Relaxed structures from a DFT study of interstitial H in amorphous InGaZnO4 of low density (4.75 g/cm³)

They can include metastable forms and reference structures, such as a clean host or a free molecule. Learned potentials proposed many of the starting structures, and made any amorphous part.

A periodic cell (Ga24HIn24O96Zn24, charge -1), relaxed in r2SCAN:
169
Lattice="13.6523 0 0 0 13.6523 0 0 0 13.6523" pbc="T T T"
O 0.622 0.498 0.092
Zn 7.841 5.098 0.13
In 11.028 9.597 0.207
O 6.212 0.523 0.371
O 1.758 6.497 0.541
In 12.731 12.849 0.478
O 9.727 5.063 0.576
O 11.522 7.673 0.608
O 12.676 10.75 0.647
In 2.076 1.843 0.723
O 8.889 9.529 0.816
O 7.524 6.977 1.019
O 6.688 3.924 1.134
Ga 0.626 5.161 1.138
In 5.378 7.802 1.054
Zn 9.329 13.449 1.234
Ga 7.491 10.716 1.261
O 1.815 3.775 1.427
O 3.517 8.769 1.41
O 4.131 2.022 1.451
O 11.204 13.563 1.697
Zn 5.017 0.188 1.844
Ga 2.048 7.737 1.861
O 0.458 8.581 2.034
O 6.106 9.829 2.139
O 3.73 12.464 2.066
O 8.275 12.005 2.231
Ga 13.605 10.383 2.287
Ga 9.832 4.922 2.384
In 4.022 10.457 2.493
O 13.403 5.755 2.646
In 12.309 7.584 2.614
O 13.529 12.352 2.551
Zn 8.428 7.211 2.68
O 8.911 0.894 2.836
O 1.671 1.33 2.807
Zn 10.634 1.647 2.896
Ga 6.491 4.356 2.88
O 1.805 10.724 2.934
In 1.875 12.94 2.942
O 10.408 6.605 3.01
In 3.312 3.222 3.083
O 10.683 3.533 3.097
O 5.546 7.369 3.111
O 4.729 4.794 3.32
O 8.091 5.259 3.295
O 12.137 9.742 3.302
O 6.178 0.245 3.411
O 2.433 6.687 3.375
Zn 11.94 12.957 3.495
Ga 7.881 13.218 3.563
Zn 6.661 8.882 3.8
Ga 4.18 6.495 3.966
O 12.152 1.231 4.055
In 0.351 2.281 4.184
O 6.87 3.212 4.317
O 8.467 8.175 4.287
O 1.87 3.739 4.401
In 0.838 5.562 4.445
Ga 5.944 1.649 4.521
O 4.126 1.991 4.644
O 3.801 10.038 4.599
Ga 2.102 10.691 4.795
Zn 11.165 3.888 4.915
O 12.299 7.446 5.025
O 2.111 12.559 5.025
O 13.08 4.038 5.103
In 10.208 7.13 5.096
Zn 12.584 9.541 5.122
O 11.313 12.512 5.32
O 8.098 12.642 5.285
In 7.879 4.743 5.516
O 6.308 9.411 5.567
O 4.042 7.171 5.677
O 0.86 9.812 5.692
O 9.932 5.137 5.766
Ga 4.611 8.973 5.931
O 0.291 1.168 6.016
Ga 9.675 12.185 6.123
In 11.818 0.736 6.256
O 5.911 1.013 6.262
O 0.994 6.215 6.381
Zn 7.646 8.272 6.365
Ga 4.179 1.814 6.507
O 11.298 2.717 6.522
Ga 1.533 13.523 6.498
O 7.008 6.295 6.56
O 9.547 8.004 6.835
Zn 13.256 3.291 6.855
O 12.288 9.438 7.032
O 9.587 0.192 7.118
In 13.071 7.388 7.097
In 7.442 0.036 7.206
O 8.15 3.478 7.166
O 2.79 0.981 7.321
O 4.932 3.269 7.324
In 2.634 7.237 7.358
O 9.476 10.909 7.396
Zn 10.004 3.649 7.633
O 3.851 9.026 7.604
O 0.835 12.331 7.678
In 0.667 10.216 7.775
Ga 6.625 3.081 8.083
O 1.003 8.236 8.214
O 7.015 8.71 8.249
O 6.768 12.096 8.264
O 12.2 0.751 8.445
O 11.625 6.529 8.406
O 0.472 3.094 8.475
Ga 10.015 7.467 8.468
Zn 7.82 10.483 8.532
In 11.213 10.46 8.514
In 6.794 6.546 8.609
Zn 4.174 4.367 8.735
O 2.859 5.689 8.677
O 7.079 1.476 8.833
Zn 10.309 0.262 8.873
Zn 1.863 1.653 8.967
Zn 5.178 9.064 9.083
O 11.105 3.742 9.195
Zn 1.351 4.693 9.193
O 6.178 4.487 9.291
O 8.801 6.381 9.363
O 13.15 10.718 9.406
Zn 12.523 2.41 9.547
In 13.194 12.772 9.467
H 3.988 13.476 9.458
O 10.389 8.884 9.595
O 10.963 12.218 9.648
O 2.998 3.067 9.692
In 5.332 12.457 9.72
Ga 11.729 5.329 9.848
O 5.371 7.249 9.93
O 0.959 0.416 10.209
O 13.485 5.243 10.35
O 5.105 10.508 10.354
O 8.034 10.459 10.538
O 9.768 0.839 10.583
In 7.822 1.312 10.769
Ga 9.499 9.577 11.041
Zn 6.326 4.206 11.201
Ga 9.057 6.287 11.181
O 6.598 13.336 11.199
O 13.254 2.572 11.419
O 10.783 5.748 11.411
Ga 3.079 3.125 11.497
In 10.452 12.754 11.635
Zn 5.683 7.043 11.739
Zn 6.433 10.244 11.687
Ga 0.464 0.973 11.914
Ga 0.127 4.284 11.904
O 7.472 5.712 11.933
O 1.972 4.542 12.008
O 9.198 7.982 12.025
O 12.466 13.277 12.039
O 7.253 2.752 12.078
O 4.681 3.657 12.203
O 10.515 10.631 12.153
O 2.326 1.698 12.32
O 6.38 8.606 12.829
Ga 7.076 13.004 12.925
O 8.927 13.246 13.044
Zn 3.075 5.681 13.074
O 4.75 6.428 13.279
Zn 11.301 5.925 13.362
Ga 8.078 8.22 13.446
O 6.674 11.293 13.372
O 13.008 4.888 13.458
In 5.745 2.493 13.609

A periodic cell (Ga24HIn24O96Zn24, charge -1), relaxed in HSE06:
169
Lattice="13.6523 0 0 0 13.6523 0 0 0 13.6523" pbc="T T T"
O 0.649 0.473 0.101
Zn 7.846 5.102 0.138
In 11.034 9.604 0.195
O 6.189 0.525 0.355
O 1.728 6.504 0.543
In 12.741 12.859 0.504
O 9.73 5.066 0.587
O 11.519 7.691 0.61
In 2.067 1.845 0.734
O 12.659 10.765 0.66
O 8.889 9.542 0.805
O 7.52 6.987 1.011
In 5.367 7.815 1.036
O 6.687 3.915 1.132
Ga 0.615 5.158 1.148
Zn 9.34 13.437 1.249
Ga 7.487 10.72 1.259
O 1.784 3.762 1.443
O 3.509 8.774 1.408
O 4.119 2.029 1.452
O 11.216 13.575 1.707
Zn 5.014 0.19 1.849
Ga 2.038 7.742 1.857
O 0.452 8.586 2.033
O 6.096 9.838 2.131
O 3.728 12.455 2.076
O 8.261 12.005 2.236
Ga 13.598 10.382 2.287
Ga 9.843 4.923 2.391
In 4.013 10.454 2.488
In 12.305 7.595 2.612
O 13.534 12.347 2.562
O 13.406 5.775 2.655
Zn 8.431 7.193 2.675
O 1.665 1.311 2.808
O 8.93 0.879 2.855
Zn 10.649 1.655 2.882
Ga 6.498 4.347 2.878
O 1.8 10.726 2.933
In 1.877 12.931 2.939
O 10.413 6.608 3.009
In 3.324 3.22 3.081
O 10.695 3.537 3.094
O 5.53 7.373 3.079
O 4.737 4.789 3.312
O 8.096 5.246 3.287
O 12.143 9.734 3.305
O 6.193 0.266 3.406
O 2.436 6.675 3.351
Zn 11.95 12.97 3.507
Ga 7.885 13.217 3.572
Zn 6.651 8.88 3.789
Ga 4.179 6.492 3.943
O 12.166 1.24 4.061
In 0.367 2.267 4.183
O 6.87 3.222 4.327
O 8.454 8.163 4.278
O 1.878 3.728 4.383
In 0.855 5.543 4.431
Ga 5.952 1.655 4.526
O 3.791 10.039 4.588
O 4.139 2.003 4.65
Ga 2.101 10.698 4.789
Zn 11.188 3.894 4.913
O 12.262 7.466 5.043
O 2.118 12.562 5.016
O 13.106 4.02 5.098
In 10.191 7.134 5.09
Zn 12.589 9.536 5.13
O 11.306 12.542 5.341
O 8.102 12.641 5.292
In 7.887 4.74 5.521
O 6.288 9.392 5.556
O 9.928 5.14 5.731
O 4.025 7.169 5.65
O 0.859 9.838 5.697
Ga 4.592 8.964 5.916
O 0.305 1.158 6.012
Ga 9.673 12.205 6.146
In 11.835 0.745 6.25
O 5.913 1.001 6.256
O 0.979 6.252 6.335
Zn 7.629 8.258 6.359
Ga 4.19 1.802 6.509
O 11.309 2.713 6.519
Ga 1.551 13.518 6.495
O 7.006 6.274 6.57
O 9.536 7.989 6.833
Zn 13.273 3.27 6.851
O 12.293 9.446 7.05
O 9.554 0.195 7.144
In 13.062 7.396 7.091
In 7.426 0.028 7.217
O 8.153 3.489 7.171
O 2.8 0.973 7.323
O 4.94 3.249 7.333
In 2.621 7.225 7.334
O 9.501 10.93 7.423
Zn 10.01 3.622 7.636
O 3.836 9.002 7.585
O 0.865 12.32 7.672
In 0.671 10.205 7.774
Ga 6.632 3.088 8.087
O 1 8.228 8.192
O 7.003 8.71 8.24
O 6.751 12.098 8.27
O 12.209 0.744 8.428
O 11.628 6.541 8.412
O 0.478 3.088 8.48
Ga 10.018 7.479 8.466
Zn 7.818 10.483 8.534
In 11.232 10.464 8.534
O 2.85 5.671 8.628
In 6.801 6.555 8.608
Zn 4.175 4.357 8.732
O 7.083 1.482 8.829
Zn 10.328 0.236 8.878
Zn 1.874 1.651 8.98
Zn 5.157 9.052 9.075
O 11.112 3.749 9.197
Zn 1.36 4.683 9.222
O 6.183 4.489 9.288
O 8.797 6.407 9.367
O 13.175 10.727 9.397
In 13.226 12.772 9.426
H 3.984 13.458 9.466
Zn 12.533 2.415 9.552
O 10.389 8.896 9.593
O 2.992 3.078 9.713
O 11.016 12.22 9.673
In 5.327 12.443 9.732
Ga 11.728 5.336 9.849
O 5.378 7.239 9.921
O 0.943 0.412 10.225
O 13.479 5.232 10.36
O 5.094 10.501 10.353
O 8.031 10.443 10.539
O 9.744 0.806 10.58
In 7.812 1.294 10.757
Ga 9.499 9.576 11.043
Zn 6.343 4.189 11.197
Ga 9.052 6.295 11.18
O 6.598 13.326 11.2
O 13.253 2.568 11.435
O 10.777 5.758 11.404
Ga 3.08 3.13 11.517
In 10.465 12.762 11.648
Zn 5.692 7.062 11.735
Zn 6.428 10.254 11.69
Ga 0.449 0.964 11.933
Ga 0.124 4.278 11.913
O 7.477 5.705 11.932
O 1.97 4.554 11.998
O 9.186 7.985 12.023
O 7.255 2.724 12.066
O 12.441 13.307 12.103
O 4.695 3.629 12.198
O 10.513 10.63 12.151
O 2.305 1.72 12.337
O 6.383 8.614 12.835
Ga 7.081 13.011 12.928
Zn 3.034 5.747 13.041
O 8.931 13.232 13.055
O 4.718 6.468 13.258
Zn 11.301 5.93 13.36
Ga 8.078 8.23 13.449
O 6.676 11.303 13.374
O 13.008 4.885 13.463
In 5.752 2.49 13.606

A periodic cell (Ga24HIn24O96Zn24, charge -1), relaxed in r2SCAN:
169
Lattice="13.6523 0 0 0 13.6523 0 0 0 13.6523" pbc="T T T"
Zn 7.791 5.162 0.199
O 6.14 0.52 0.252
In 12.791 12.785 0.294
O 11.675 7.705 0.418
O 13.13 10.756 0.473
O 9.691 5.13 0.598
O 1.716 6.482 0.594
In 2.045 1.841 0.782
O 7.491 6.965 1.089
O 8.593 9.391 1.121
O 6.657 3.934 1.163
Ga 0.562 5.162 1.191
In 5.356 7.689 1.179
Zn 9.479 13.343 1.181
O 1.775 3.784 1.447
Ga 7.367 10.748 1.397
O 4.102 2.046 1.461
O 3.526 8.747 1.461
O 11.335 13.599 1.539
Zn 4.957 0.161 1.732
Ga 2.051 7.729 1.896
O 0.488 8.622 1.923
O 3.683 12.466 2.114
O 8.279 12.066 2.221
Ga 0.022 10.425 2.261
Ga 9.709 5.069 2.417
In 12.294 7.694 2.432
Zn 8.73 7.818 2.436
O 6.012 9.941 2.367
O 13.582 12.38 2.495
O 8.984 0.983 2.619
In 3.968 10.447 2.582
O 13.35 5.83 2.672
O 1.645 1.342 2.849
Zn 10.65 1.806 2.805
Ga 6.466 4.395 2.904
O 10.383 6.786 2.932
In 1.876 12.95 3.042
In 3.275 3.263 3.101
O 10.649 3.687 3.083
O 1.811 10.707 3.055
O 6.144 0.359 3.273
O 4.69 4.832 3.347
O 5.465 7.413 3.25
O 12.21 9.747 3.266
O 8.054 5.266 3.371
Zn 12.025 13.116 3.36
Ga 7.866 13.418 3.386
O 2.379 6.736 3.459
Zn 6.645 8.864 3.855
O 12.145 1.371 3.992
Ga 4.114 6.501 4.071
In 0.353 2.336 4.245
O 6.796 3.187 4.309
O 8.42 8.151 4.313
O 1.822 3.828 4.402
Ga 5.844 1.646 4.493
In 0.744 5.66 4.506
O 4.037 1.998 4.679
O 3.772 10.043 4.737
Zn 11.155 3.878 4.904
Ga 2.062 10.674 4.917
In 10.216 7.109 5.067
O 12.291 7.426 5.084
Zn 12.528 9.512 5.105
O 2.087 12.546 5.123
O 8.099 12.924 5.134
O 13.052 4.098 5.178
O 11.359 12.617 5.154
In 7.887 4.657 5.478
O 6.326 9.421 5.68
O 9.923 5.124 5.779
O 3.999 7.185 5.782
O 0.743 9.873 5.779
Ga 9.68 12.293 5.816
O 0.26 1.119 6.043
Ga 4.579 8.969 6.033
O 5.862 0.968 6.225
Zn 7.583 7.888 6.226
In 11.805 0.736 6.276
Ga 4.163 1.781 6.534
O 11.285 2.706 6.54
O 0.947 6.291 6.466
O 6.893 6.106 6.594
Ga 1.504 13.494 6.592
O 9.381 10.765 6.727
O 9.468 7.868 6.838
Zn 13.182 3.372 6.921
O 12.091 9.45 7.028
In 7.507 0.149 7.126
O 9.682 0.12 7.072
O 8.147 3.385 7.122
Zn 7.474 10.305 7.088
In 12.979 7.429 7.157
O 2.78 0.961 7.371
O 4.926 3.208 7.384
In 2.538 7.34 7.473
Zn 9.98 3.661 7.627
O 3.869 9.014 7.721
In 0.32 10.304 7.824
O 0.861 12.336 7.847
O 6.966 11.982 7.899
Ga 6.64 3.064 8.109
O 7.008 8.663 8.162
O 0.863 8.371 8.294
In 10.72 10.487 8.322
O 0.405 3.093 8.515
O 11.562 6.553 8.475
Ga 9.908 7.412 8.504
O 12.108 0.639 8.555
In 6.745 6.53 8.646
Zn 4.154 4.406 8.699
O 2.824 5.723 8.703
O 7.216 1.467 8.835
Zn 10.221 0.087 8.908
Zn 1.861 1.739 8.93
O 11.079 3.744 9.191
Zn 1.326 4.702 9.232
Zn 5.245 9.079 9.155
O 12.544 11.018 9.237
O 6.168 4.471 9.288
O 8.735 6.293 9.402
Zn 12.421 2.368 9.587
O 10.113 8.912 9.552
O 9.672 11.902 9.602
In 13.269 12.868 9.634
O 2.965 3.141 9.7
Ga 11.692 5.325 9.879
In 7.273 11.601 9.874
O 5.396 7.262 10.018
O 1.122 0.46 10.224
O 5.461 10.571 10.309
O 13.455 5.267 10.37
O 9.944 0.813 10.637
In 7.991 1.324 10.804
O 6.893 13.237 11.13
Zn 6.362 4.165 11.187
Ga 8.998 6.236 11.232
Ga 9.562 9.498 11.211
O 13.296 2.592 11.396
O 10.735 5.709 11.427
O 8.023 10.409 11.399
Ga 3.118 3.204 11.5
H 13.43 8.675 11.588
In 10.376 12.509 11.583
Zn 5.628 6.951 11.833
O 12.439 13.032 11.776
Ga 0.694 1.134 11.871
Ga 0.116 4.318 11.923
O 1.962 4.573 12.012
O 7.406 5.674 11.97
Zn 6.074 10.193 12.04
O 7.279 2.717 12.069
O 9.12 7.893 12.097
O 10.826 10.449 12.116
O 4.724 3.676 12.187
O 2.435 1.769 12.376
In 12.439 9.247 12.868
Ga 7.094 12.946 12.935
O 6.213 8.534 12.986
O 8.951 13.083 13.042
Zn 3.031 5.656 13.162
Zn 11.274 5.929 13.374
O 4.728 6.32 13.391
O 12.984 4.848 13.485
Ga 7.985 8.251 13.473
O 0.582 0.563 13.63
In 5.749 2.514 13.617
O 6.422 11.373 13.589

A periodic cell (Ga24HIn24O96Zn24, charge -1), relaxed in HSE06:
169
Lattice="13.6523 0 0 0 13.6523 0 0 0 13.6523" pbc="T T T"
Zn 7.818 5.138 0.2
O 6.114 0.521 0.262
In 12.805 12.776 0.29
O 11.652 7.712 0.424
O 13.09 10.744 0.464
O 9.708 5.12 0.62
O 1.706 6.479 0.6
In 2.037 1.841 0.795
O 7.494 6.948 1.081
O 8.57 9.382 1.14
O 6.668 3.917 1.169
Ga 0.56 5.158 1.198
In 5.346 7.662 1.169
Zn 9.481 13.36 1.155
Ga 7.366 10.754 1.406
O 4.092 2.056 1.472
O 1.746 3.767 1.467
O 3.535 8.744 1.465
O 11.34 13.569 1.514
Zn 4.951 0.172 1.765
Ga 2.054 7.728 1.894
O 0.494 8.614 1.935
O 3.679 12.458 2.114
Ga 0.014 10.411 2.244
O 8.284 12.081 2.195
Ga 9.729 5.071 2.436
In 12.293 7.699 2.421
Zn 8.725 7.8 2.443
O 6.009 9.997 2.396
O 13.586 12.357 2.485
O 9.011 0.971 2.631
In 3.965 10.446 2.579
O 13.364 5.848 2.681
O 1.641 1.312 2.842
Zn 10.662 1.822 2.809
Ga 6.492 4.378 2.909
O 10.391 6.789 2.946
O 1.814 10.698 3.048
In 1.871 12.93 3.023
In 3.304 3.267 3.1
O 10.672 3.695 3.096
O 5.469 7.434 3.227
O 6.176 0.365 3.28
O 4.718 4.831 3.346
O 12.222 9.73 3.267
Zn 12.026 13.109 3.344
O 8.07 5.248 3.379
O 2.404 6.713 3.438
Ga 7.893 13.406 3.392
Zn 6.634 8.9 3.865
O 12.167 1.359 3.976
Ga 4.136 6.505 4.055
In 0.372 2.314 4.224
O 6.816 3.186 4.324
O 8.4 8.139 4.309
O 1.843 3.801 4.383
Ga 5.871 1.643 4.501
In 0.783 5.625 4.486
O 4.07 2.007 4.679
O 3.781 10.052 4.733
Zn 11.193 3.904 4.917
Ga 2.072 10.681 4.905
In 10.193 7.124 5.075
O 12.241 7.454 5.128
Zn 12.556 9.508 5.113
O 2.088 12.55 5.1
O 8.123 12.9 5.137
O 13.095 4.068 5.164
O 11.359 12.636 5.165
In 7.905 4.647 5.492
O 6.332 9.413 5.706
O 9.928 5.132 5.76
O 4.011 7.193 5.759
O 0.77 9.879 5.783
Ga 9.697 12.292 5.852
O 0.273 1.121 6.031
Ga 4.578 8.978 6.034
O 5.881 0.952 6.224
Zn 7.541 7.86 6.216
In 11.823 0.738 6.263
O 0.937 6.32 6.411
Ga 4.184 1.768 6.529
O 11.314 2.7 6.539
O 6.892 6.074 6.61
Ga 1.52 13.491 6.577
O 9.422 7.86 6.838
O 9.422 10.787 6.801
Zn 13.228 3.324 6.906
In 7.519 0.136 7.123
O 9.67 0.141 7.073
O 8.164 3.387 7.138
O 12.135 9.474 7.051
In 12.979 7.438 7.155
Zn 7.537 10.268 7.156
O 2.796 0.954 7.359
O 4.946 3.184 7.388
In 2.536 7.31 7.434
Zn 10.004 3.635 7.636
O 3.833 8.998 7.702
In 0.394 10.283 7.833
O 0.892 12.328 7.825
O 6.949 11.977 7.903
Ga 6.654 3.054 8.112
O 6.946 8.656 8.186
O 0.885 8.338 8.272
In 10.828 10.509 8.367
O 12.152 0.637 8.547
O 0.437 3.085 8.517
O 11.559 6.59 8.486
Ga 9.905 7.452 8.501
O 2.824 5.692 8.647
Zn 4.165 4.381 8.7
In 6.753 6.524 8.652
O 7.211 1.447 8.829
Zn 10.263 0.102 8.904
Zn 1.891 1.724 8.943
O 11.104 3.765 9.195
Zn 5.165 9.015 9.175
O 6.184 4.456 9.29
Zn 1.336 4.696 9.253
O 12.689 10.968 9.285
O 8.732 6.333 9.402
O 10.098 8.951 9.541
Zn 12.449 2.384 9.585
O 9.924 11.938 9.612
In 13.3 12.854 9.618
O 2.991 3.125 9.719
Ga 11.688 5.355 9.884
In 6.862 11.668 9.876
O 5.386 7.211 10.021
O 1.133 0.445 10.236
O 13.448 5.256 10.379
O 5.214 10.515 10.384
O 9.914 0.847 10.622
In 7.973 1.312 10.799
Ga 9.45 9.603 11.137
O 6.781 13.289 11.149
Zn 6.383 4.15 11.191
Ga 8.992 6.296 11.225
O 7.879 10.47 11.202
O 13.309 2.581 11.409
O 10.722 5.758 11.424
Ga 3.129 3.192 11.517
H 13.276 8.703 11.557
In 10.397 12.568 11.581
Zn 5.656 6.941 11.84
O 12.453 13.049 11.793
Ga 0.694 1.113 11.881
Ga 0.118 4.306 11.927
O 1.966 4.572 11.989
O 7.425 5.674 11.972
O 9.043 7.978 12.042
O 7.283 2.696 12.073
Zn 6.019 10.171 12.068
O 10.687 10.486 12.15
O 4.74 3.651 12.192
O 2.424 1.778 12.397
In 12.314 9.282 12.853
Ga 7.075 12.963 12.941
O 6.213 8.525 13.007
O 8.923 13.135 13.006
Zn 2.999 5.7 13.123
Zn 11.281 5.924 13.373
O 4.704 6.33 13.378
O 12.993 4.845 13.485
Ga 7.985 8.243 13.491
O 0.603 0.54 13.638
In 5.757 2.509 13.623
O 6.453 11.367 13.574
